Relaxed structures from a DFT study of a free-standing (100) film of 2 cation layers cut from monoclinic (P21/c) HfO2; bare

They can include metastable forms, forms that only their symmetry keeps from distorting, and reference structures, such as a clean host or a free molecule. Many lattices were held, and may come from another functional. Learned potentials proposed many of the starting structures, and made any amorphous part.

A film (4 Hf and 8 O atoms), relaxed in r2SCAN+rVV10:
12
Lattice="5.1829 0 0 0 5.2489 0 0 0 18.2" pbc="T T F"
O 0.937 1.226 7.023
O 1.651 3.85 7.023
Hf 2.198 0.188 8.057
Hf 0.39 2.812 8.057
O 3.828 1.458 8.664
O 3.943 4.082 8.664
O 1.352 1.653 9.536
O 1.236 4.277 9.536
Hf 4.789 0.298 10.143
Hf 2.982 2.922 10.143
O 4.243 1.884 11.177
O 3.528 4.509 11.177
